Relaxed surfaces of SbAgP2Te6 (R-3)

Miller indices refer to the conventional cell with roughly a = 7.1 Å, c = 41.8 Å. A slab's termination, or an adsorbate's site, needn't be the most stable one. Unless it was free, the lattice is the bulk crystal's, which may come from another functional.

A (0001) slab (2 Ag, 4 P, 2 Sb and 12 Te atoms), relaxed in r2SCAN+rVV10:
20
Lattice="7.1105 0 0 -3.5552 6.1578 0 0 0 25.0385" pbc="T T F"
Te 1.194 2.398 7.204
Te -2.075 3.924 7.204
Te 0.881 5.993 7.204
P 3.555 2.053 7.773
Sb 0 0 8.823
Ag 0 4.105 9.624
P 3.555 2.053 10.041
Te 2.234 0.16 10.908
Te 5.855 1.855 10.908
Te 2.577 4.143 10.908
Te 0.979 2.015 14.13
Te -2.3 4.303 14.13
Te 1.321 5.998 14.13
P 0 4.105 14.998
Ag 3.555 2.053 15.415
Sb 0 0 16.215
P 0 4.105 17.265
Te 2.674 0.165 17.834
Te 5.63 2.233 17.834
Te 2.361 3.759 17.834

A (0001) slab (2 Ag, 4 P, 2 Sb and 12 Te atoms), relaxed in r2SCAN+rVV10:
20
Lattice="7.1105 0 0 -3.5552 6.1578 0 0 0 25.1903" pbc="T T F"
Te 1.237 2.266 7.204
Te -2.212 3.953 7.204
Te 0.974 6.097 7.204
P 3.555 2.053 8.016
Ag 0 0 8.55
Sb 0 4.105 9.289
P 3.555 2.053 10.287
Te 2.112 0.177 10.922
Te 5.901 1.741 10.922
Te 2.652 4.24 10.922
Te 0.903 1.918 14.269
Te -2.346 4.417 14.269
Te 1.443 5.981 14.269
P 0 4.105 14.903
Sb 3.555 2.053 15.901
Ag 0 0 16.64
P 0 4.105 17.175
Te 2.581 0.061 17.986
Te 5.767 2.205 17.986
Te 2.318 3.892 17.986

A (0001) slab with H added as an adsorbate (2 Ag, 1 H, 4 P, 2 Sb and 12 Te atoms), relaxed in r2SCAN+rVV10 with the first 10 atoms held:
21
Lattice="7.1105 0 0 -3.5552 6.1578 0 0 0 25.0385" pbc="T T F"
Te 1.194 2.398 5.954
Te -2.075 3.924 5.954
Te 0.881 5.993 5.954
P 3.555 2.053 6.523
Sb 0 0 7.573
Ag 0 4.105 8.374
P 3.555 2.053 8.791
Te 2.234 0.16 9.658
Te 5.855 1.855 9.658
Te 2.577 4.143 9.658
Te -2.345 4.49 12.844
Te 1.485 5.982 12.819
Te 0.947 1.936 12.931
P 0.02 4.143 13.507
Ag 3.62 2.075 13.788
P -0.105 4.188 15.759
Sb 6.953 0.034 16.054
Te 5.256 2.497 16.297
Te 2.816 0.309 16.448
Te 1.986 3.609 16.854
H -0.074 0.195 17.773

A (0001) slab with H added as an adsorbate (2 Ag, 1 H, 4 P, 2 Sb and 12 Te atoms), relaxed in r2SCAN+rVV10 with the first 10 atoms held:
21
Lattice="7.1105 0 0 -3.5552 6.1578 0 0 0 25.0385" pbc="T T F"
Te 1.194 2.398 5.954
Te -2.075 3.924 5.954
Te 0.881 5.993 5.954
P 3.555 2.053 6.523
Sb 0 0 7.573
Ag 0 4.105 8.374
P 3.555 2.053 8.791
Te 2.234 0.16 9.658
Te 5.855 1.855 9.658
Te 2.577 4.143 9.658
Te 4.686 4.164 12.352
Te 1.07 5.865 13.067
Te 0.677 1.863 13.255
Ag 3.388 2.145 13.751
P -0.419 4.048 13.785
H 3.843 5.055 14.467
Sb 6.535 0.082 15.394
P -0.752 4.088 16.045
Te 4.444 2.493 16.423
Te 2.092 0.126 16.884
Te 1.638 3.836 16.896

A (0001) slab with H added as an adsorbate (2 Ag, 1 H, 4 P, 2 Sb and 12 Te atoms), relaxed in r2SCAN+rVV10 with the first 10 atoms held:
21
Lattice="7.1105 0 0 -3.5552 6.1578 0 0 0 25.0385" pbc="T T F"
Te 1.194 2.398 5.954
Te -2.075 3.924 5.954
Te 0.881 5.993 5.954
P 3.555 2.053 6.523
Sb 0 0 7.573
Ag 0 4.105 8.374
P 3.555 2.053 8.791
Te 2.234 0.16 9.658
Te 5.855 1.855 9.658
Te 2.577 4.143 9.658
Te -2.355 4.352 12.766
Te 1.245 5.923 12.798
Te 0.974 2.052 12.984
P -0.112 4.133 13.799
Ag 3.67 2.041 13.888
Sb 7.085 0.02 14.98
H 2.45 3.042 15.637
P -0.153 4.074 16.048
Te 5.364 2.182 16.414
Te 2.429 0.096 16.65
Te 2.755 3.962 17

A (0001) slab (2 Ag, 4 P, 2 Sb and 12 Te atoms), relaxed in HSE06+D4 with the first 10 atoms held:
20
Lattice="7.1105 0 0 -3.5552 6.1578 0 0 0 25.0385" pbc="T T F"
Te 1.194 2.398 5.954
Te -2.075 3.924 5.954
Te 0.881 5.993 5.954
P 3.555 2.053 6.523
Sb 0 0 7.573
Ag 0 4.105 8.374
P 3.555 2.053 8.791
Te 2.234 0.16 9.658
Te 5.855 1.855 9.658
Te 2.577 4.143 9.658
Te 0.995 2.043 12.55
Te -2.283 4.274 12.55
Te 1.288 5.998 12.55
P 0 4.105 13.411
Ag 3.555 2.053 13.863
Sb 0 0 14.596
P 0 4.105 15.63
Te 2.657 0.145 16.173
Te 5.656 2.229 16.173
Te 2.352 3.784 16.173
